Relaxed structures from a DFT study of the reaction Ge2H6(g) → GeH3* + GeH3* (dissociative adsorption; the two halves go to facing atoms of two dimer rows) at whichever two nearby dimer atoms give the lowest path (bare Si and bare Si) on clean Si(001)-2×1, strained by +3.0% in its plane

They can include metastable forms and reference structures, such as a clean host or a free molecule. Learned potentials proposed many of the starting structures, and made any amorphous part.

A slab (Ge2H38Si112), relaxed in r2SCAN+rVV10 with the first 64 atoms held:
152
Lattice="15.836 0 0 0 15.836 0 0 0 27.5" pbc="T T F"
H 1.98 0.826 6
H 5.939 0.826 6
H 9.898 0.826 6
H 13.857 0.826 6
H 1.98 3.134 6
H 5.939 3.134 6
H 9.898 3.134 6
H 13.857 3.134 6
H 1.98 4.785 6
H 5.939 4.785 6
H 9.898 4.785 6
H 13.857 4.785 6
H 1.98 7.093 6
H 5.939 7.093 6
H 9.898 7.093 6
H 13.857 7.093 6
H 1.98 8.743 6
H 5.939 8.743 6
H 9.898 8.743 6
H 13.857 8.743 6
H 1.98 11.052 6
H 5.939 11.052 6
H 9.898 11.052 6
H 13.857 11.052 6
H 1.98 12.703 6
H 5.939 12.703 6
H 9.898 12.703 6
H 13.857 12.703 6
H 1.98 15.011 6
H 5.939 15.011 6
H 9.898 15.011 6
H 13.857 15.011 6
Si 1.98 1.98 6.942
Si 5.939 1.98 6.942
Si 9.898 1.98 6.942
Si 13.857 1.98 6.942
Si 1.98 5.939 6.942
Si 5.939 5.939 6.942
Si 9.898 5.939 6.942
Si 13.857 5.939 6.942
Si 1.98 9.898 6.942
Si 5.939 9.898 6.942
Si 9.898 9.898 6.942
Si 13.857 9.898 6.942
Si 1.98 13.857 6.942
Si 5.939 13.857 6.942
Si 9.898 13.857 6.942
Si 13.857 13.857 6.942
Si 0 1.98 8.273
Si 3.959 1.98 8.273
Si 7.918 1.98 8.273
Si 11.877 1.98 8.273
Si 0 5.939 8.273
Si 3.959 5.939 8.273
Si 7.918 5.939 8.273
Si 11.877 5.939 8.273
Si 0 9.898 8.273
Si 3.959 9.898 8.273
Si 7.918 9.898 8.273
Si 11.877 9.898 8.273
Si 0 13.857 8.273
Si 3.959 13.857 8.273
Si 7.918 13.857 8.273
Si 11.877 13.857 8.273
Si 4.016 0 9.596
Si 7.902 0 9.601
Si 11.934 0 9.594
Si 15.822 0 9.602
Si 3.976 3.959 9.605
Si 7.868 3.96 9.599
Si 11.888 3.959 9.604
Si 15.788 3.958 9.601
Si 4.007 7.918 9.597
Si 7.898 7.918 9.598
Si 11.927 7.917 9.594
Si 15.816 7.919 9.597
Si 3.976 11.877 9.605
Si 7.868 11.877 9.599
Si 11.893 11.879 9.6
Si 15.793 11.876 9.604
Si 2.011 -0.001 10.822
Si 9.928 0.002 10.819
Si 1.956 3.955 10.841
Si 9.869 3.968 10.841
Si 1.998 7.917 10.826
Si 9.919 7.918 10.821
Si 1.962 11.873 10.85
Si 9.875 11.876 10.833
Si 5.962 0 11.032
Si 13.878 0.001 11.029
Si 13.833 3.948 11.022
Si 5.92 3.955 11.028
Si 5.955 7.918 11.026
Si 13.872 7.918 11.02
Si 5.919 11.881 11.028
Si 13.836 11.889 11.021
Si 1.983 1.97 12.115
Si 9.896 1.977 12.111
Si 1.962 5.945 12.108
Si 9.865 5.953 12.12
Si 1.976 9.881 12.125
Si 9.877 9.892 12.102
Si 1.987 13.863 12.114
Si 9.899 13.863 12.108
Si 5.934 1.978 12.419
Si 13.85 1.975 12.418
Si 5.955 5.934 12.405
Si 13.861 5.931 12.389
Si 5.956 9.902 12.404
Si 13.862 9.906 12.388
Si 5.934 13.859 12.419
Si 13.851 13.863 12.417
Si 3.834 1.87 13.633
Si 11.746 1.871 13.628
Si 0.119 2.061 13.62
Si 8.038 2.069 13.622
Si 0.112 5.863 13.602
Si 8.045 5.907 13.633
Si 3.843 5.968 13.576
Si 11.768 5.974 13.59
Si 3.857 9.858 13.607
Si 8.059 9.938 13.603
Si 11.767 9.863 13.587
Si 0.112 9.971 13.605
Si 0.122 13.781 13.615
Si 8.04 13.768 13.619
Si 3.835 13.966 13.633
Si 11.747 13.968 13.627
Si 1.016 0.004 14.332
Si 8.93 0.001 14.338
Si 2.933 3.931 14.309
Si 10.846 3.938 14.326
Si 2.941 11.903 14.316
Si 10.846 11.9 14.32
Si 0.766 7.918 14.531
Si 11.031 7.918 14.712
Si 3.138 7.905 14.777
Si 8.629 7.932 14.768
Si 0.71 3.963 14.936
Si 8.627 3.978 14.925
Si 0.716 11.876 14.923
Si 8.627 11.856 14.918
Si 3.242 0.001 15.006
Si 11.154 0.001 14.995
Ge 3.695 7.688 17.081
Ge 7.999 8.151 17.054
H 4.982 6.882 17.227
H 6.722 8.984 17.151
H 7.76 6.795 17.712
H 2.569 6.923 17.771
H 9.101 8.883 17.813
H 3.866 9.044 17.757

A slab (Ge2H38Si112), relaxed in r2SCAN+rVV10 with the first 64 atoms held:
152
Lattice="15.836 0 0 0 15.836 0 0 0 27.5" pbc="T T F"
H 1.98 0.826 6
H 5.939 0.826 6
H 9.898 0.826 6
H 13.857 0.826 6
H 1.98 3.134 6
H 5.939 3.134 6
H 9.898 3.134 6
H 13.857 3.134 6
H 1.98 4.785 6
H 5.939 4.785 6
H 9.898 4.785 6
H 13.857 4.785 6
H 1.98 7.093 6
H 5.939 7.093 6
H 9.898 7.093 6
H 13.857 7.093 6
H 1.98 8.743 6
H 5.939 8.743 6
H 9.898 8.743 6
H 13.857 8.743 6
H 1.98 11.052 6
H 5.939 11.052 6
H 9.898 11.052 6
H 13.857 11.052 6
H 1.98 12.703 6
H 5.939 12.703 6
H 9.898 12.703 6
H 13.857 12.703 6
H 1.98 15.011 6
H 5.939 15.011 6
H 9.898 15.011 6
H 13.857 15.011 6
Si 1.98 1.98 6.942
Si 5.939 1.98 6.942
Si 9.898 1.98 6.942
Si 13.857 1.98 6.942
Si 1.98 5.939 6.942
Si 5.939 5.939 6.942
Si 9.898 5.939 6.942
Si 13.857 5.939 6.942
Si 1.98 9.898 6.942
Si 5.939 9.898 6.942
Si 9.898 9.898 6.942
Si 13.857 9.898 6.942
Si 1.98 13.857 6.942
Si 5.939 13.857 6.942
Si 9.898 13.857 6.942
Si 13.857 13.857 6.942
Si 0 1.98 8.273
Si 3.959 1.98 8.273
Si 7.918 1.98 8.273
Si 11.877 1.98 8.273
Si 0 5.939 8.273
Si 3.959 5.939 8.273
Si 7.918 5.939 8.273
Si 11.877 5.939 8.273
Si 0 9.898 8.273
Si 3.959 9.898 8.273
Si 7.918 9.898 8.273
Si 11.877 9.898 8.273
Si 0 13.857 8.273
Si 3.959 13.857 8.273
Si 7.918 13.857 8.273
Si 11.877 13.857 8.273
Si 4.004 -0.001 9.601
Si 7.898 0 9.606
Si 11.914 0.001 9.599
Si 15.813 0.001 9.603
Si 3.977 3.956 9.602
Si 7.87 3.957 9.59
Si 11.897 3.961 9.604
Si 15.79 3.961 9.6
Si 3.986 7.919 9.605
Si 7.896 7.918 9.604
Si 11.913 7.917 9.601
Si 15.797 7.917 9.597
Si 3.994 11.88 9.591
Si 7.889 11.879 9.595
Si 11.912 11.876 9.596
Si 15.803 11.875 9.602
Si 9.912 0.011 10.847
Si 1.961 3.955 10.838
Si 9.87 3.962 10.821
Si 1.966 7.923 10.837
Si 9.91 7.911 10.848
Si 1.988 11.879 10.826
Si 9.9 11.88 10.827
Si 1.997 15.833 10.836
Si 5.953 0.001 11.034
Si 13.864 0.002 11.021
Si 5.926 3.951 11.018
Si 13.844 3.967 11.034
Si 5.943 7.916 11.021
Si 13.857 7.915 11.029
Si 5.939 11.886 11.011
Si 13.856 11.87 11.028
Si 1.985 1.976 12.127
Si 9.89 1.996 12.114
Si 1.941 5.939 12.115
Si 9.893 5.927 12.117
Si 1.977 9.906 12.118
Si 9.943 9.905 12.108
Si 2.023 13.851 12.11
Si 9.94 13.855 12.109
Si 5.954 1.983 12.419
Si 13.852 1.981 12.403
Si 5.968 5.929 12.393
Si 13.867 5.942 12.424
Si 5.927 9.907 12.384
Si 13.837 9.892 12.412
Si 5.914 13.851 12.412
Si 13.824 13.857 12.393
Si 3.858 1.87 13.63
Si 11.757 1.911 13.612
Si 0.107 2.068 13.623
Si 8.048 2.103 13.64
Si 8.047 5.816 13.64
Si 0.133 5.942 13.639
Si 3.864 5.934 13.575
Si 11.763 6.02 13.616
Si 0.098 9.8 13.617
Si 8.04 9.9 13.556
Si 11.747 9.914 13.632
Si 3.844 10.008 13.619
Si 3.817 13.847 13.649
Si 11.744 13.836 13.634
Si 0.095 13.854 13.57
Si 8.041 13.86 13.561
Si 1.069 0.03 14.299
Si 8.966 0.049 14.291
Si 2.91 3.911 14.299
Si 10.858 3.968 14.329
Si 8.972 7.872 14.277
Si 2.906 7.959 14.282
Si 1.049 11.836 14.295
Si 8.983 11.883 14.472
Si 0.696 3.983 14.887
Si 0.697 7.896 14.901
Si 11.178 7.946 14.886
Si 3.264 11.9 14.943
Si 11.288 11.873 14.91
Si 3.282 15.8 14.928
Si 11.177 15.814 14.868
Si 8.631 3.96 15.033
H 6.016 12.449 15.656
H 5.632 8.857 15.897
H 8.366 11.848 16.137
Ge 6.849 11.755 16.722
Ge 6.398 9.416 17.088
H 7.73 8.694 17.243
H 6.966 12.619 17.974
H 5.572 9.293 18.36

A slab (Ge2H38Si112), relaxed in r2SCAN+rVV10 with the first 64 atoms held:
152
Lattice="15.836 0 0 0 15.836 0 0 0 27.5" pbc="T T F"
H 1.98 0.826 6
H 5.939 0.826 6
H 9.898 0.826 6
H 13.857 0.826 6
H 1.98 3.134 6
H 5.939 3.134 6
H 9.898 3.134 6
H 13.857 3.134 6
H 1.98 4.785 6
H 5.939 4.785 6
H 9.898 4.785 6
H 13.857 4.785 6
H 1.98 7.093 6
H 5.939 7.093 6
H 9.898 7.093 6
H 13.857 7.093 6
H 1.98 8.743 6
H 5.939 8.743 6
H 9.898 8.743 6
H 13.857 8.743 6
H 1.98 11.052 6
H 5.939 11.052 6
H 9.898 11.052 6
H 13.857 11.052 6
H 1.98 12.703 6
H 5.939 12.703 6
H 9.898 12.703 6
H 13.857 12.703 6
H 1.98 15.011 6
H 5.939 15.011 6
H 9.898 15.011 6
H 13.857 15.011 6
Si 1.98 1.98 6.942
Si 5.939 1.98 6.942
Si 9.898 1.98 6.942
Si 13.857 1.98 6.942
Si 1.98 5.939 6.942
Si 5.939 5.939 6.942
Si 9.898 5.939 6.942
Si 13.857 5.939 6.942
Si 1.98 9.898 6.942
Si 5.939 9.898 6.942
Si 9.898 9.898 6.942
Si 13.857 9.898 6.942
Si 1.98 13.857 6.942
Si 5.939 13.857 6.942
Si 9.898 13.857 6.942
Si 13.857 13.857 6.942
Si 0 1.98 8.273
Si 3.959 1.98 8.273
Si 7.918 1.98 8.273
Si 11.877 1.98 8.273
Si 0 5.939 8.273
Si 3.959 5.939 8.273
Si 7.918 5.939 8.273
Si 11.877 5.939 8.273
Si 0 9.898 8.273
Si 3.959 9.898 8.273
Si 7.918 9.898 8.273
Si 11.877 9.898 8.273
Si 0 13.857 8.273
Si 3.959 13.857 8.273
Si 7.918 13.857 8.273
Si 11.877 13.857 8.273
Si 4.015 0 9.6
Si 7.903 0 9.602
Si 11.938 0 9.598
Si 15.822 0 9.601
Si 3.971 3.96 9.603
Si 7.855 3.96 9.597
Si 11.891 3.96 9.603
Si 15.779 3.961 9.599
Si 4.022 7.918 9.594
Si 7.902 7.919 9.601
Si 11.939 7.918 9.593
Si 15.825 7.918 9.602
Si 3.974 11.877 9.601
Si 7.857 11.876 9.598
Si 11.892 11.875 9.604
Si 15.78 11.875 9.599
Si 2.008 0 10.828
Si 9.93 0.001 10.822
Si 1.948 3.968 10.829
Si 9.862 3.962 10.821
Si 2.018 7.918 10.819
Si 9.931 7.92 10.813
Si 1.952 11.87 10.825
Si 9.864 11.874 10.823
Si 5.963 0 11.035
Si 13.884 0 11.035
Si 5.91 3.963 11.035
Si 13.831 3.961 11.035
Si 5.965 7.919 11.034
Si 13.882 7.918 11.029
Si 5.911 11.873 11.035
Si 13.832 11.874 11.036
Si 1.975 1.983 12.109
Si 9.896 1.982 12.107
Si 1.984 5.944 12.11
Si 9.894 5.945 12.099
Si 1.991 9.895 12.103
Si 9.9 9.892 12.108
Si 1.976 13.854 12.108
Si 9.897 13.856 12.106
Si 5.936 1.982 12.418
Si 13.859 1.981 12.42
Si 5.924 5.942 12.422
Si 13.858 5.944 12.419
Si 5.926 9.894 12.424
Si 13.863 9.89 12.42
Si 5.936 13.853 12.42
Si 13.859 13.855 12.42
Si 3.829 1.898 13.617
Si 11.751 1.884 13.62
Si 0.125 2.084 13.627
Si 8.043 2.079 13.622
Si 8.037 5.846 13.616
Si 0.139 5.871 13.603
Si 11.744 6.043 13.613
Si 3.827 6.068 13.645
Si 3.826 9.769 13.645
Si 11.754 9.793 13.626
Si 0.151 9.967 13.592
Si 8.039 9.988 13.62
Si 0.126 13.747 13.626
Si 8.044 13.756 13.621
Si 3.827 13.936 13.617
Si 11.751 13.951 13.619
Si 8.922 0 14.331
Si 2.963 3.989 14.321
Si 10.871 3.965 14.326
Si 8.919 7.916 14.338
Si 2.955 11.846 14.324
Si 10.875 11.871 14.331
Si 0.994 15.834 14.331
Si 0.955 7.92 14.512
Si 3.216 -0.001 14.936
Si 0.735 3.983 14.949
Si 11.147 0 14.966
Si 8.647 3.966 14.967
Si 11.153 7.914 14.995
Si 0.725 11.848 14.955
Si 8.649 11.871 14.967
Si 3.298 7.918 15.11
H 13.522 5.275 16.013
H 14.021 9.044 15.961
H 0.357 7.856 16.156
Ge 14.778 8.13 16.911
Ge 13.822 5.962 17.337
H 14.826 5.16 18.148
H 12.541 6.188 18.127
H 15.265 8.898 18.135

A slab (Ge2H38Si112), relaxed in r2SCAN+rVV10 with the first 64 atoms held:
152
Lattice="15.836 0 0 0 15.836 0 0 0 27.5" pbc="T T F"
H 1.98 0.826 6
H 5.939 0.826 6
H 9.898 0.826 6
H 13.857 0.826 6
H 1.98 3.134 6
H 5.939 3.134 6
H 9.898 3.134 6
H 13.857 3.134 6
H 1.98 4.785 6
H 5.939 4.785 6
H 9.898 4.785 6
H 13.857 4.785 6
H 1.98 7.093 6
H 5.939 7.093 6
H 9.898 7.093 6
H 13.857 7.093 6
H 1.98 8.743 6
H 5.939 8.743 6
H 9.898 8.743 6
H 13.857 8.743 6
H 1.98 11.052 6
H 5.939 11.052 6
H 9.898 11.052 6
H 13.857 11.052 6
H 1.98 12.703 6
H 5.939 12.703 6
H 9.898 12.703 6
H 13.857 12.703 6
H 1.98 15.011 6
H 5.939 15.011 6
H 9.898 15.011 6
H 13.857 15.011 6
Si 1.98 1.98 6.942
Si 5.939 1.98 6.942
Si 9.898 1.98 6.942
Si 13.857 1.98 6.942
Si 1.98 5.939 6.942
Si 5.939 5.939 6.942
Si 9.898 5.939 6.942
Si 13.857 5.939 6.942
Si 1.98 9.898 6.942
Si 5.939 9.898 6.942
Si 9.898 9.898 6.942
Si 13.857 9.898 6.942
Si 1.98 13.857 6.942
Si 5.939 13.857 6.942
Si 9.898 13.857 6.942
Si 13.857 13.857 6.942
Si 0 1.98 8.273
Si 3.959 1.98 8.273
Si 7.918 1.98 8.273
Si 11.877 1.98 8.273
Si 0 5.939 8.273
Si 3.959 5.939 8.273
Si 7.918 5.939 8.273
Si 11.877 5.939 8.273
Si 0 9.898 8.273
Si 3.959 9.898 8.273
Si 7.918 9.898 8.273
Si 11.877 9.898 8.273
Si 0 13.857 8.273
Si 3.959 13.857 8.273
Si 7.918 13.857 8.273
Si 11.877 13.857 8.273
Si 4.014 0.003 9.593
Si 7.906 0.002 9.603
Si 11.921 -0.001 9.609
Si 15.815 0 9.604
Si 3.973 3.959 9.604
Si 7.859 3.959 9.598
Si 11.888 3.959 9.601
Si 15.778 3.959 9.593
Si 4.014 7.915 9.591
Si 7.906 7.915 9.602
Si 11.926 7.918 9.606
Si 15.815 7.918 9.603
Si 3.974 11.877 9.6
Si 7.879 11.877 9.602
Si 11.904 11.878 9.595
Si 15.781 11.877 9.594
Si 2.009 0.002 10.818
Si 1.945 3.959 10.822
Si 9.863 3.962 10.823
Si 2.01 7.916 10.817
Si 9.92 7.907 10.845
Si 1.949 11.877 10.823
Si 9.894 11.879 10.83
Si 9.915 0.011 10.853
Si 5.961 0.012 11.022
Si 5.912 3.959 11.037
Si 13.834 3.959 11.023
Si 5.959 7.905 11.019
Si 13.878 7.921 11.039
Si 5.92 11.876 11.022
Si 13.842 11.877 11.029
Si 13.875 15.832 11.042
Si 1.981 1.979 12.107
Si 9.888 1.996 12.118
Si 1.981 5.94 12.107
Si 9.893 5.926 12.118
Si 1.98 9.894 12.104
Si 9.949 9.902 12.102
Si 1.979 13.859 12.103
Si 9.935 13.853 12.119
Si 5.942 1.982 12.425
Si 13.864 1.987 12.411
Si 5.941 5.939 12.425
Si 13.859 5.931 12.41
Si 5.92 9.885 12.388
Si 13.85 9.906 12.42
Si 13.852 13.847 12.424
Si 5.918 13.864 12.391
Si 8.041 9.88 13.542
Si 3.833 1.88 13.623
Si 11.762 1.92 13.609
Si 0.129 2.077 13.623
Si 8.04 2.11 13.643
Si 0.125 5.836 13.62
Si 8.041 5.819 13.641
Si 3.832 6.039 13.625
Si 11.762 6.017 13.617
Si 3.83 9.79 13.62
Si 11.751 9.9 13.63
Si 0.124 9.995 13.613
Si 0.127 13.76 13.618
Si 11.753 13.835 13.636
Si 8.027 13.867 13.567
Si 3.828 13.964 13.618
Si 1.009 0 14.333
Si 8.954 0.057 14.291
Si 2.952 3.959 14.333
Si 10.854 3.969 14.328
Si 0.998 7.916 14.326
Si 8.992 7.862 14.271
Si 2.962 11.877 14.317
Si 8.957 11.873 14.445
Si 11.167 15.818 14.846
Si 11.197 7.94 14.906
Si 11.256 11.866 14.878
Si 3.238 0.002 14.99
Si 0.727 3.958 14.978
Si 8.626 3.966 15.039
Si 3.225 7.915 14.987
Si 0.742 11.875 14.958
H 5.867 12.051 15.719
H 6.149 8.448 16.038
H 8.298 11.839 16.125
Ge 6.849 11.535 16.768
Ge 6.748 9.172 17.233
H 8.164 8.687 17.507
H 6.861 12.456 17.986
H 5.866 8.99 18.46

A slab (Ge2H38Si112), relaxed in r2SCAN+rVV10 with the first 64 atoms held:
152
Lattice="15.836 0 0 0 15.836 0 0 0 27.5" pbc="T T F"
H 1.98 0.826 6
H 5.939 0.826 6
H 9.898 0.826 6
H 13.857 0.826 6
H 1.98 3.134 6
H 5.939 3.134 6
H 9.898 3.134 6
H 13.857 3.134 6
H 1.98 4.785 6
H 5.939 4.785 6
H 9.898 4.785 6
H 13.857 4.785 6
H 1.98 7.093 6
H 5.939 7.093 6
H 9.898 7.093 6
H 13.857 7.093 6
H 1.98 8.743 6
H 5.939 8.743 6
H 9.898 8.743 6
H 13.857 8.743 6
H 1.98 11.052 6
H 5.939 11.052 6
H 9.898 11.052 6
H 13.857 11.052 6
H 1.98 12.703 6
H 5.939 12.703 6
H 9.898 12.703 6
H 13.857 12.703 6
H 1.98 15.011 6
H 5.939 15.011 6
H 9.898 15.011 6
H 13.857 15.011 6
Si 1.98 1.98 6.942
Si 5.939 1.98 6.942
Si 9.898 1.98 6.942
Si 13.857 1.98 6.942
Si 1.98 5.939 6.942
Si 5.939 5.939 6.942
Si 9.898 5.939 6.942
Si 13.857 5.939 6.942
Si 1.98 9.898 6.942
Si 5.939 9.898 6.942
Si 9.898 9.898 6.942
Si 13.857 9.898 6.942
Si 1.98 13.857 6.942
Si 5.939 13.857 6.942
Si 9.898 13.857 6.942
Si 13.857 13.857 6.942
Si 0 1.98 8.273
Si 3.959 1.98 8.273
Si 7.918 1.98 8.273
Si 11.877 1.98 8.273
Si 0 5.939 8.273
Si 3.959 5.939 8.273
Si 7.918 5.939 8.273
Si 11.877 5.939 8.273
Si 0 9.898 8.273
Si 3.959 9.898 8.273
Si 7.918 9.898 8.273
Si 11.877 9.898 8.273
Si 0 13.857 8.273
Si 3.959 13.857 8.273
Si 7.918 13.857 8.273
Si 11.877 13.857 8.273
Si 11.908 0.001 9.605
Si 15.792 0.002 9.601
Si 3.981 3.964 9.604
Si 7.891 3.964 9.6
Si 11.91 3.959 9.605
Si 15.796 3.957 9.598
Si 3.992 7.921 9.595
Si 7.872 7.92 9.587
Si 11.911 7.917 9.595
Si 15.809 7.915 9.602
Si 3.998 11.873 9.598
Si 7.892 11.872 9.602
Si 11.91 11.877 9.602
Si 15.811 11.88 9.602
Si 3.978 15.833 9.602
Si 7.891 15.834 9.599
Si 9.896 0 10.844
Si 1.965 3.964 10.84
Si 9.898 3.979 10.843
Si 1.99 7.918 10.835
Si 9.883 7.919 10.801
Si 1.993 11.874 10.835
Si 9.9 11.857 10.843
Si 1.963 15.832 10.839
Si 13.852 0.007 11.041
Si 5.939 3.975 11.015
Si 13.858 3.951 11.032
Si 5.935 7.927 11.019
Si 13.86 7.911 11.021
Si 5.947 11.861 11.024
Si 13.864 11.884 11.023
Si 5.937 15.828 11.01
Si 1.942 1.98 12.113
Si 9.941 1.99 12.118
Si 1.982 5.943 12.129
Si 9.922 5.964 12.093
Si 2.024 9.895 12.113
Si 9.921 9.873 12.093
Si 9.94 13.847 12.118
Si 1.983 13.852 12.125
Si 5.945 1.982 12.367
Si 13.864 1.983 12.438
Si 13.85 5.934 12.404
Si 5.94 5.954 12.404
Si 5.922 9.89 12.426
Si 13.837 9.897 12.383
Si 5.93 13.847 12.391
Si 13.849 13.857 12.416
Si 0.137 1.981 13.639
Si 3.858 1.981 13.574
Si 8.028 1.996 13.595
Si 11.759 1.988 13.639
Si 0.105 5.845 13.625
Si 11.746 5.924 13.595
Si 8.053 6.016 13.589
Si 3.854 6.054 13.633
Si 8.049 9.826 13.589
Si 0.1 9.897 13.576
Si 3.82 9.894 13.648
Si 11.746 9.913 13.595
Si 3.852 13.743 13.629
Si 8.027 13.834 13.596
Si 11.758 13.849 13.64
Si 0.108 13.948 13.623
Si 2.912 4.009 14.294
Si 9.018 4.005 14.296
Si 1.06 7.881 14.305
Si 9.028 11.831 14.296
Si 1.069 11.913 14.3
Si 2.913 15.789 14.292
Si 9.049 15.832 14.274
Si 8.766 7.922 14.812
Si 11.181 7.918 14.768
Si 0.702 0.025 14.892
Si 11.245 0.001 14.852
Si 0.701 3.935 14.899
Si 11.222 3.973 14.86
Si 3.274 7.951 14.937
Si 3.282 11.842 14.932
Si 11.233 11.863 14.864
H 13.601 7.844 16.866
H 6.326 7.973 16.899
Ge 7.85 7.916 17.001
Ge 12.076 7.914 16.967
H 8.249 6.642 17.74
H 11.699 9.188 17.716
H 11.587 6.705 17.759
H 8.34 9.127 17.789

A slab (Ge2H38Si112), relaxed in r2SCAN+rVV10 with the first 64 atoms held:
152
Lattice="15.836 0 0 0 15.836 0 0 0 27.5" pbc="T T F"
H 1.98 0.826 6
H 5.939 0.826 6
H 9.898 0.826 6
H 13.857 0.826 6
H 1.98 3.134 6
H 5.939 3.134 6
H 9.898 3.134 6
H 13.857 3.134 6
H 1.98 4.785 6
H 5.939 4.785 6
H 9.898 4.785 6
H 13.857 4.785 6
H 1.98 7.093 6
H 5.939 7.093 6
H 9.898 7.093 6
H 13.857 7.093 6
H 1.98 8.743 6
H 5.939 8.743 6
H 9.898 8.743 6
H 13.857 8.743 6
H 1.98 11.052 6
H 5.939 11.052 6
H 9.898 11.052 6
H 13.857 11.052 6
H 1.98 12.703 6
H 5.939 12.703 6
H 9.898 12.703 6
H 13.857 12.703 6
H 1.98 15.011 6
H 5.939 15.011 6
H 9.898 15.011 6
H 13.857 15.011 6
Si 1.98 1.98 6.942
Si 5.939 1.98 6.942
Si 9.898 1.98 6.942
Si 13.857 1.98 6.942
Si 1.98 5.939 6.942
Si 5.939 5.939 6.942
Si 9.898 5.939 6.942
Si 13.857 5.939 6.942
Si 1.98 9.898 6.942
Si 5.939 9.898 6.942
Si 9.898 9.898 6.942
Si 13.857 9.898 6.942
Si 1.98 13.857 6.942
Si 5.939 13.857 6.942
Si 9.898 13.857 6.942
Si 13.857 13.857 6.942
Si 0 1.98 8.273
Si 3.959 1.98 8.273
Si 7.918 1.98 8.273
Si 11.877 1.98 8.273
Si 0 5.939 8.273
Si 3.959 5.939 8.273
Si 7.918 5.939 8.273
Si 11.877 5.939 8.273
Si 0 9.898 8.273
Si 3.959 9.898 8.273
Si 7.918 9.898 8.273
Si 11.877 9.898 8.273
Si 0 13.857 8.273
Si 3.959 13.857 8.273
Si 7.918 13.857 8.273
Si 11.877 13.857 8.273
Si 7.897 -0.001 9.603
Si 11.925 0.002 9.593
Si 15.804 0.002 9.597
Si 3.978 3.962 9.601
Si 7.874 3.962 9.595
Si 11.898 3.956 9.606
Si 15.79 3.955 9.602
Si 4.005 7.92 9.602
Si 7.886 7.919 9.598
Si 11.922 7.916 9.587
Si 15.821 7.915 9.6
Si 3.994 11.875 9.596
Si 7.876 11.874 9.599
Si 11.899 11.88 9.605
Si 15.805 11.881 9.608
Si 3.992 15.833 9.608
Si 9.923 0.002 10.823
Si 1.961 3.959 10.837
Si 9.877 3.963 10.834
Si 1.999 7.915 10.839
Si 9.913 7.917 10.809
Si 1.99 11.878 10.837
Si 9.88 11.871 10.838
Si 1.971 15.834 10.838
Si 13.863 0.009 11.027
Si 13.841 3.946 11.036
Si 5.926 3.969 11.018
Si 5.948 7.926 11.039
Si 13.869 7.91 11.008
Si 5.933 11.867 11.028
Si 13.849 11.889 11.029
Si 5.948 15.83 11.032
Si 1.938 1.979 12.113
Si 9.9 1.977 12.113
Si 1.978 5.936 12.128
Si 9.873 5.948 12.093
Si 2.019 9.897 12.114
Si 9.873 9.885 12.099
Si 1.98 13.856 12.128
Si 9.901 13.86 12.111
Si 5.959 1.989 12.389
Si 13.863 1.971 12.439
Si 5.952 5.939 12.413
Si 13.856 5.937 12.398
Si 5.934 9.902 12.435
Si 13.842 9.891 12.376
Si 5.944 13.844 12.41
Si 13.846 13.872 12.417
Si 11.749 1.873 13.633
Si 0.136 1.979 13.644
Si 3.858 1.984 13.577
Si 8.043 2.078 13.625
Si 0.105 5.833 13.628
Si 8.061 5.909 13.607
Si 3.856 6.033 13.626
Si 11.745 5.983 13.579
Si 11.746 9.845 13.583
Si 0.099 9.898 13.576
Si 3.825 9.901 13.641
Si 8.055 9.927 13.609
Si 3.854 13.753 13.628
Si 8.043 13.765 13.62
Si 0.105 13.962 13.628
Si 11.747 13.971 13.631
Si 8.921 0.004 14.337
Si 10.845 3.939 14.323
Si 2.894 4.001 14.303
Si 1.049 7.874 14.299
Si 1.052 11.921 14.3
Si 10.859 11.898 14.319
Si 2.908 15.796 14.3
Si 8.635 7.917 14.767
Si 11.05 7.913 14.794
Si 0.695 0.03 14.912
Si 0.679 3.929 14.923
Si 8.628 3.99 14.924
Si 3.262 7.944 14.896
Si 3.265 11.847 14.915
Si 8.645 11.852 14.903
Si 11.144 0.004 14.994
H 13.498 8.055 16.867
H 6.318 7.634 16.978
Ge 7.825 7.891 17.001
Ge 11.982 7.898 16.978
H 11.678 6.578 17.681
H 8.094 9.228 17.686
H 8.502 6.783 17.804
H 11.434 9.049 17.817
